Relaxed crystal structures

Ga7Al7BiAs13 (R3), relaxed in r2SCANh:
{"group": "R3", "cell": {"a": 10.674, "c": 19.759}, "sites": [["Ga", "3a", 0, 0, 0], ["Ga", "9b", 0.1391, 0.4282, -0.0006], ["Ga", "9b", 0.7186, 0.1298, 0.0029], ["Al", "3a", 0, 0, 0.4896], ["Al", "9b", 0.1438, 0.4283, 0.4991], ["Al", "9b", 0.7149, 0.1442, 0.5009], ["As", "3a", 0, 0, 0.1252], ["As", "9b", 0.1403, 0.4254, 0.1233], ["As", "9b", 0.7158, 0.1411, 0.1268], ["Bi", "3a", 0, 0, 0.6243], ["As", "9b", 0.144, 0.4325, 0.6239], ["As", "9b", 0.71, 0.1429, 0.6255]]}

Ga7Al8SbAs16 (R3m), relaxed in r2SCANh:
{"group": "R3m", "cell": {"a": 8.041, "c": 39.922}, "sites": [["Sb", "3a", 0, 0, 0.003], ["Ga", "3a", 0, 0, 0.502], ["Ga", "9b", 0.4989, 0.5011, 0.0007], ["Ga", "9b", 0.5004, 0.4996, 0.5], ["Al", "3a", 0, 0, 0.2496], ["Al", "3a", 0, 0, 0.7502], ["Al", "9b", 0.4991, 0.5009, 0.2485], ["Al", "9b", 0.5026, 0.4974, 0.7525], ["As", "3a", 0, 0, 0.075], ["As", "3a", 0, 0, 0.5623], ["As", "9b", 0.4996, 0.5004, 0.0628], ["As", "9b", 0.5001, 0.4999, 0.5622], ["As", "3a", 0, 0, 0.3121], ["As", "3a", 0, 0, 0.8124], ["As", "9b", 0.4888, 0.5112, 0.3098], ["As", "9b", 0.5029, 0.4971, 0.8139]]}

Ga6Al7SbAs14 (R3), no spin, relaxed in r2SCANh:
{"group": "R3", "cell": {"a": 10.658, "c": 19.962}, "sites": [["Sb", "3a", 0, 0, 0.003], ["Ga", "9b", 0.1452, 0.4329, -0.0008], ["Ga", "9b", 0.7118, 0.1443, 0.0021], ["Al", "3a", 0, 0, 0.4992], ["Al", "9b", 0.1411, 0.4249, 0.4969], ["Al", "9b", 0.7156, 0.1401, 0.5034], ["As", "3a", 0, 0, 0.1466], ["As", "9b", 0.1451, 0.4286, 0.123], ["As", "9b", 0.7161, 0.1437, 0.1257], ["As", "3a", 0, 0, 0.6247], ["As", "9b", 0.2807, 0.8736, 0.6191], ["As", "9b", 0.7133, 0.1386, 0.6263]]}

Ga15Al16Ge2As31 (R3m), relaxed in r2SCANh:
{"group": "R3m", "cell": {"a": 8.044, "c": 78.203}, "sites": [["Ge", "3a", 0, 0, -0.0006], ["Ga", "3a", 0, 0, 0.2498], ["Ga", "3a", 0, 0, 0.4997], ["Ga", "3a", 0, 0, 0.75], ["Ga", "9b", 0.5017, 0.4983, 0.0004], ["Ga", "9b", 0.4999, 0.5001, 0.2499], ["Ga", "9b", 0.5035, 0.4965, 0.4999], ["Ga", "9b", 0.5008, 0.4992, 0.75], ["Al", "3a", 0, 0, 0.1248], ["Al", "3a", 0, 0, 0.375], ["Al", "3a", 0, 0, 0.6247], ["Al", "3a", 0, 0, 0.875], ["Al", "9b", 0.4997, 0.5003, 0.1249], ["Al", "9b", 0.4992, 0.5008, 0.375], ["Al", "9b", 0.4998, 0.5002, 0.6247], ["Al", "9b", 0.4998, 0.5002, 0.8747], ["As", "3a", 0, 0, 0.031], ["As", "3a", 0, 0, 0.2814], ["As", "3a", 0, 0, 0.5312], ["As", "3a", 0, 0, 0.7812], ["As", "9b", 0.5, 0.5, 0.0314], ["As", "9b", 0.4999, 0.5001, 0.2814], ["As", "9b", 0.4992, 0.5008, 0.5315], ["As", "9b", 0.5003, 0.4997, 0.7811], ["Ge", "3a", 0, 0, 0.1558], ["As", "3a", 0, 0, 0.406], ["As", "3a", 0, 0, 0.6561], ["As", "3a", 0, 0, 0.9064], ["As", "9b", 0.5011, 0.4989, 0.1563], ["As", "9b", 0.5006, 0.4994, 0.4061], ["As", "9b", 0.5031, 0.4969, 0.6563], ["As", "9b", 0.5002, 0.4998, 0.9062]]}

Ga15Al16Ge2As31 (R3m), no spin, relaxed in r2SCANh:
{"group": "R3m", "cell": {"a": 8.04, "c": 78.174}, "sites": [["Ge", "3a", 0, 0, 0.0005], ["Ga", "3a", 0, 0, 0.2501], ["Ga", "3a", 0, 0, 0.4998], ["Ga", "3a", 0, 0, 0.7496], ["Ga", "9b", 0.5035, 0.4965, 0.0008], ["Ga", "9b", 0.5002, 0.4998, 0.2497], ["Ga", "9b", 0.4999, 0.5001, 0.4999], ["Ga", "9b", 0.5045, 0.4955, 0.7499], ["Al", "3a", 0, 0, 0.1251], ["Al", "3a", 0, 0, 0.3757], ["Al", "3a", 0, 0, 0.6245], ["Al", "3a", 0, 0, 0.8747], ["Al", "9b", 0.4996, 0.5004, 0.1246], ["Al", "9b", 0.4977, 0.5023, 0.3756], ["Al", "9b", 0.4986, 0.5014, 0.6247], ["Al", "9b", 0.4998, 0.5002, 0.8747], ["As", "3a", 0, 0, 0.0316], ["As", "3a", 0, 0, 0.2819], ["As", "3a", 0, 0, 0.5314], ["As", "3a", 0, 0, 0.7812], ["As", "9b", 0.4998, 0.5002, 0.0315], ["As", "9b", 0.5, 0.5, 0.2812], ["As", "9b", 0.4999, 0.5001, 0.5314], ["As", "9b", 0.499, 0.501, 0.7815], ["As", "3a", 0, 0, 0.1565], ["Ge", "3a", 0, 0, 0.4065], ["As", "3a", 0, 0, 0.6557], ["As", "3a", 0, 0, 0.9061], ["As", "9b", 0.5002, 0.4998, 0.1562], ["As", "9b", 0.502, 0.498, 0.4067], ["As", "9b", 0.5005, 0.4995, 0.6563], ["As", "9b", 0.4997, 0.5003, 0.9063]]}

Ga13Al14Ge2As27 (R3), relaxed in r2SCANh:
{"group": "R3", "cell": {"a": 10.599, "c": 39.249}, "sites": [["Ge", "3a", 0, 0, 0.0001], ["Ga", "9b", 0.1413, 0.4299, 0.0009], ["Ga", "9b", 0.7173, 0.146, 0.0008], ["Ga", "3a", 0, 0, 0.4998], ["Ga", "9b", 0.1474, 0.4339, 0.4993], ["Ga", "9b", 0.7118, 0.1413, 0.4998], ["Al", "3a", 0, 0, 0.2497], ["Al", "9b", 0.1439, 0.4284, 0.2497], ["Al", "9b", 0.7139, 0.1456, 0.2488], ["Al", "3a", 0, 0, 0.7507], ["Al", "9b", 0.1406, 0.4256, 0.7504], ["Al", "9b", 0.7138, 0.1418, 0.7506], ["As", "3a", 0, 0, 0.0626], ["As", "9b", 0.1432, 0.4295, 0.063], ["As", "9b", 0.7143, 0.1427, 0.0626], ["As", "3a", 0, 0, 0.5626], ["As", "9b", 0.1408, 0.4259, 0.5624], ["As", "9b", 0.7127, 0.1416, 0.5628], ["As", "3a", 0, 0, 0.3124], ["As", "9b", 0.1451, 0.4279, 0.3124], ["As", "9b", 0.7148, 0.1436, 0.3122], ["Ge", "3a", 0, 0, 0.8122], ["As", "9b", 0.1413, 0.4298, 0.8128], ["As", "9b", 0.7142, 0.1432, 0.8129]]}

Ga13Al14Ge2As27 (R3), relaxed in HSEsol:
{"group": "R3", "cell": {"a": 10.556, "c": 39.092}, "sites": [["Ge", "3a", 0, 0, 0.0001], ["Ga", "9b", 0.1414, 0.4298, 0.0009], ["Ga", "9b", 0.7175, 0.1459, 0.0007], ["Ga", "3a", 0, 0, 0.4998], ["Ga", "9b", 0.147, 0.4335, 0.4992], ["Ga", "9b", 0.7115, 0.1411, 0.4998], ["Al", "3a", 0, 0, 0.2497], ["Al", "9b", 0.144, 0.4284, 0.2498], ["Al", "9b", 0.7139, 0.1458, 0.2488], ["Al", "3a", 0, 0, 0.7507], ["Al", "9b", 0.1406, 0.4256, 0.7504], ["Al", "9b", 0.7138, 0.1418, 0.7507], ["As", "3a", 0, 0, 0.0625], ["As", "9b", 0.1432, 0.4295, 0.063], ["As", "9b", 0.7143, 0.1428, 0.0625], ["As", "3a", 0, 0, 0.5625], ["As", "9b", 0.1406, 0.4257, 0.5623], ["As", "9b", 0.7126, 0.1415, 0.5627], ["As", "3a", 0, 0, 0.3125], ["As", "9b", 0.1452, 0.4278, 0.3125], ["As", "9b", 0.7148, 0.1437, 0.3123], ["Ge", "3a", 0, 0, 0.8123], ["As", "9b", 0.1412, 0.43, 0.8129], ["As", "9b", 0.7142, 0.1432, 0.813]]}

Ga11Al12Ge2As23 (P3m1), relaxed in r2SCANh:
{"group": "P3m1", "cell": {"a": 8.023, "c": 19.602}, "sites": [["Ge", "1a", 0, 0, 0.0015], ["Ga", "3d", 0.498, 0.502, 0.0002], ["As", "1a", 0, 0, 0.1264], ["As", "3d", 0.5003, 0.4997, 0.125], ["Al", "1a", 0, 0, 0.5], ["Al", "3d", 0.4999, 0.5001, 0.5], ["As", "1a", 0, 0, 0.6248], ["As", "3d", 0.5013, 0.4987, 0.6244], ["Ga", "1b", "1/3", "2/3", 0.3336], ["Ga", "3d", 0.8332, 0.1668, 0.3341], ["As", "1b", "1/3", "2/3", 0.458], ["As", "3d", 0.8333, 0.1667, 0.4584], ["Al", "1b", "1/3", "2/3", 0.8291], ["Al", "3d", 0.8327, 0.1673, 0.8287], ["As", "1b", "1/3", "2/3", 0.9559], ["As", "3d", 0.8342, 0.1658, 0.9569], ["Ga", "1c", "2/3", "1/3", 0.6718], ["Ga", "3d", 0.1677, 0.8323, 0.6654], ["Ge", "1c", "2/3", "1/3", 0.7958], ["As", "3d", 0.1662, 0.8338, 0.7909], ["Al", "1c", "2/3", "1/3", 0.167], ["Al", "3d", 0.1685, 0.8315, 0.1669], ["As", "1c", "2/3", "1/3", 0.2916], ["As", "3d", 0.1663, 0.8337, 0.2915]]}

Ga16Al15Ge2As31 (R3m), relaxed in r2SCANh:
{"group": "R3m", "cell": {"a": 8.012, "c": 78.53}, "sites": [["Ge", "3a", 0, 0, 0.0005], ["Al", "3a", 0, 0, 0.2503], ["Al", "3a", 0, 0, 0.4999], ["Al", "3a", 0, 0, 0.75], ["Al", "9b", 0.5022, 0.4978, 0], ["Al", "9b", 0.4995, 0.5005, 0.2497], ["Al", "9b", 0.4999, 0.5001, 0.5], ["Al", "9b", 0.5001, 0.4999, 0.7501], ["Ga", "3a", 0, 0, 0.1252], ["Ga", "3a", 0, 0, 0.3752], ["Ga", "3a", 0, 0, 0.624], ["Ga", "3a", 0, 0, 0.875], ["Ga", "9b", 0.5001, 0.4999, 0.1251], ["Ga", "9b", 0.4979, 0.5021, 0.3752], ["Ga", "9b", 0.5023, 0.4977, 0.6239], ["Ga", "9b", 0.5003, 0.4997, 0.875], ["As", "3a", 0, 0, 0.0317], ["Ge", "3a", 0, 0, 0.2816], ["As", "3a", 0, 0, 0.531], ["As", "3a", 0, 0, 0.7812], ["As", "9b", 0.4997, 0.5003, 0.0312], ["As", "9b", 0.5011, 0.4989, 0.2811], ["As", "9b", 0.5, 0.5, 0.5312], ["As", "9b", 0.4999, 0.5001, 0.7812], ["As", "3a", 0, 0, 0.1563], ["As", "3a", 0, 0, 0.4063], ["As", "3a", 0, 0, 0.6558], ["As", "3a", 0, 0, 0.9062], ["As", "9b", 0.5001, 0.4999, 0.1562], ["As", "9b", 0.5003, 0.4997, 0.4063], ["As", "9b", 0.4989, 0.5011, 0.656], ["As", "9b", 0.4996, 0.5004, 0.9061]]}

Ga16Al15Si2As31 (R3m), relaxed in r2SCANh:
{"group": "R3m", "cell": {"a": 8.007, "c": 78.408}, "sites": [["Si", "3a", 0, 0, 0.0008], ["Al", "3a", 0, 0, 0.2504], ["Al", "3a", 0, 0, 0.4997], ["Al", "3a", 0, 0, 0.7493], ["Al", "9b", 0.5035, 0.4965, 0.0009], ["Al", "9b", 0.5001, 0.4999, 0.2497], ["Al", "9b", 0.4997, 0.5003, 0.4998], ["Al", "9b", 0.5034, 0.4966, 0.7497], ["Ga", "3a", 0, 0, 0.1253], ["Ga", "3a", 0, 0, 0.3769], ["Ga", "3a", 0, 0, 0.6249], ["Ga", "3a", 0, 0, 0.8749], ["Ga", "9b", 0.4995, 0.5005, 0.1247], ["Ga", "9b", 0.4972, 0.5028, 0.3754], ["Ga", "9b", 0.4977, 0.5023, 0.6252], ["Ga", "9b", 0.4997, 0.5003, 0.875], ["As", "3a", 0, 0, 0.031], ["As", "3a", 0, 0, 0.2822], ["As", "3a", 0, 0, 0.5313], ["As", "3a", 0, 0, 0.7809], ["As", "9b", 0.4985, 0.5015, 0.0315], ["As", "9b", 0.4999, 0.5001, 0.2812], ["As", "9b", 0.4999, 0.5001, 0.5313], ["As", "9b", 0.4987, 0.5013, 0.7812], ["As", "3a", 0, 0, 0.1566], ["Si", "3a", 0, 0, 0.4068], ["As", "3a", 0, 0, 0.6559], ["As", "3a", 0, 0, 0.9063], ["As", "9b", 0.5001, 0.4999, 0.1562], ["As", "9b", 0.5019, 0.4981, 0.4064], ["As", "9b", 0.4967, 0.5033, 0.6568], ["As", "9b", 0.4994, 0.5006, 0.9065]]}

Ga15Al16Si2As31 (R3m), relaxed in HSEsol:
{"group": "R3m", "cell": {"a": 7.999, "c": 77.718}, "sites": [["Si", "3a", 0, 0, 0.0005], ["Ga", "3a", 0, 0, 0.2504], ["Ga", "3a", 0, 0, 0.4997], ["Ga", "3a", 0, 0, 0.7493], ["Ga", "9b", 0.5038, 0.4962, 0.0008], ["Ga", "9b", 0.5002, 0.4998, 0.2497], ["Ga", "9b", 0.4999, 0.5001, 0.4998], ["Ga", "9b", 0.5054, 0.4946, 0.7497], ["Al", "3a", 0, 0, 0.1249], ["Al", "3a", 0, 0, 0.3761], ["Al", "3a", 0, 0, 0.6245], ["Al", "3a", 0, 0, 0.8746], ["Al", "9b", 0.4996, 0.5004, 0.1245], ["Al", "9b", 0.4983, 0.5017, 0.3755], ["Al", "9b", 0.4979, 0.5021, 0.6249], ["Al", "9b", 0.4997, 0.5003, 0.8747], ["As", "3a", 0, 0, 0.0308], ["As", "3a", 0, 0, 0.2823], ["As", "3a", 0, 0, 0.5314], ["As", "3a", 0, 0, 0.7809], ["As", "9b", 0.4995, 0.5005, 0.0316], ["As", "9b", 0.5, 0.5, 0.2812], ["As", "9b", 0.5, 0.5, 0.5313], ["As", "9b", 0.499, 0.501, 0.7813], ["As", "3a", 0, 0, 0.1564], ["Si", "3a", 0, 0, 0.4067], ["As", "3a", 0, 0, 0.6558], ["As", "3a", 0, 0, 0.9061], ["As", "9b", 0.5002, 0.4998, 0.1561], ["As", "9b", 0.5024, 0.4976, 0.4066], ["As", "9b", 0.4967, 0.5033, 0.6567], ["As", "9b", 0.4994, 0.5006, 0.9064]]}

Ga16Al15Si2As31 (R3m), relaxed in HSEsol:
{"group": "R3m", "cell": {"a": 8.002, "c": 77.695}, "sites": [["Si", "3a", 0, 0, 0.0001], ["Al", "3a", 0, 0, 0.2495], ["Al", "3a", 0, 0, 0.5002], ["Al", "3a", 0, 0, 0.7498], ["Al", "9b", 0.5024, 0.4976, 0.0002], ["Al", "9b", 0.5034, 0.4966, 0.2488], ["Al", "9b", 0.5004, 0.4996, 0.5], ["Al", "9b", 0.5, 0.5, 0.7501], ["Ga", "3a", 0, 0, 0.1251], ["Ga", "3a", 0, 0, 0.3754], ["Ga", "3a", 0, 0, 0.6246], ["Ga", "3a", 0, 0, 0.876], ["Ga", "9b", 0.5, 0.5, 0.1251], ["Ga", "9b", 0.4986, 0.5014, 0.3749], ["Ga", "9b", 0.4971, 0.5029, 0.6241], ["Ga", "9b", 0.4986, 0.5014, 0.875], ["As", "3a", 0, 0, 0.0305], ["As", "3a", 0, 0, 0.2819], ["As", "3a", 0, 0, 0.5316], ["As", "3a", 0, 0, 0.7811], ["As", "9b", 0.4992, 0.5008, 0.0313], ["As", "9b", 0.4985, 0.5015, 0.2808], ["As", "9b", 0.4992, 0.5008, 0.5312], ["As", "9b", 0.5, 0.5, 0.7813], ["As", "3a", 0, 0, 0.1561], ["As", "3a", 0, 0, 0.4065], ["As", "3a", 0, 0, 0.6562], ["Si", "3a", 0, 0, 0.9064], ["As", "9b", 0.5, 0.5, 0.1563], ["As", "9b", 0.5008, 0.4992, 0.4061], ["As", "9b", 0.4963, 0.5037, 0.6563], ["As", "9b", 0.5004, 0.4996, 0.9065]]}

Ga16Al15Si2As31 (Cm), relaxed in r2SCANh:
{"group": "Cm", "cell": {"a": 13.855, "b": 8.004, "c": 26.534, "beta": 100.01}, "sites": [["Si", "2a", 0.0042, 0, 0.9992], ["Al", "2a", 0.5026, 0, 0], ["Al", "4b", 0.2469, 0.2488, 0], ["Al", "2a", 0.2507, 0, 0.7516], ["Al", "2a", 0.75, 0, 0.75], ["Al", "4b", 0.4996, 0.2495, 0.7497], ["Al", "2a", 0.5001, 0, 0.5], ["Al", "2a", 0, 0, 0.4999], ["Al", "4b", 0.75, 0.2499, 0.4999], ["Al", "2a", 0.7497, 0, 0.2488], ["Al", "2a", 0.25, 0, 0.2497], ["Al", "4b", 0.0003, 0.2502, 0.2499], ["Ga", "2a", 0.1252, 0, 0.3753], ["Ga", "2a", 0.6254, 0, 0.3751], ["Ga", "4b", 0.3751, 0.2502, 0.375], ["Ga", "2a", 0.3748, 0, 0.1254], ["Ga", "2a", 0.8745, 0, 0.1252], ["Ga", "4b", 0.6259, 0.249, 0.1241], ["Ga", "2a", 0.6238, 0, 0.8749], ["Ga", "2a", 0.1236, 0, 0.8785], ["Ga", "4b", 0.8765, 0.2485, 0.8751], ["Ga", "2a", 0.875, 0, 0.6253], ["Ga", "2a", 0.3747, 0, 0.6253], ["Ga", "4b", 0.1254, 0.2497, 0.6256], ["As", "2a", 0.03, 0, 0.0913], ["As", "2a", 0.5309, 0, 0.0936], ["As", "4b", 0.2824, 0.2509, 0.0939], ["As", "2a", 0.2809, 0, 0.8461], ["As", "2a", 0.781, 0, 0.844], ["As", "4b", 0.5316, 0.251, 0.8433], ["As", "2a", 0.5314, 0, 0.594], ["As", "2a", 0.0313, 0, 0.5938], ["As", "4b", 0.7812, 0.2499, 0.5937], ["As", "2a", 0.7811, 0, 0.343], ["As", "2a", 0.2812, 0, 0.3435], ["As", "4b", 0.0316, 0.25, 0.3437], ["As", "2a", 0.1564, 0, 0.4689], ["As", "2a", 0.6564, 0, 0.4688], ["As", "4b", 0.4064, 0.25, 0.4688], ["As", "2a", 0.4067, 0, 0.219], ["As", "2a", 0.9075, 0, 0.2188], ["As", "4b", 0.6558, 0.2511, 0.218], ["As", "2a", 0.6571, 0, 0.9687], ["Si", "2a", 0.1543, 0, 0.9699], ["As", "4b", 0.9077, 0.2435, 0.9702], ["As", "2a", 0.9062, 0, 0.7189], ["As", "2a", 0.4056, 0, 0.7189], ["As", "4b", 0.1567, 0.2493, 0.7195]]}
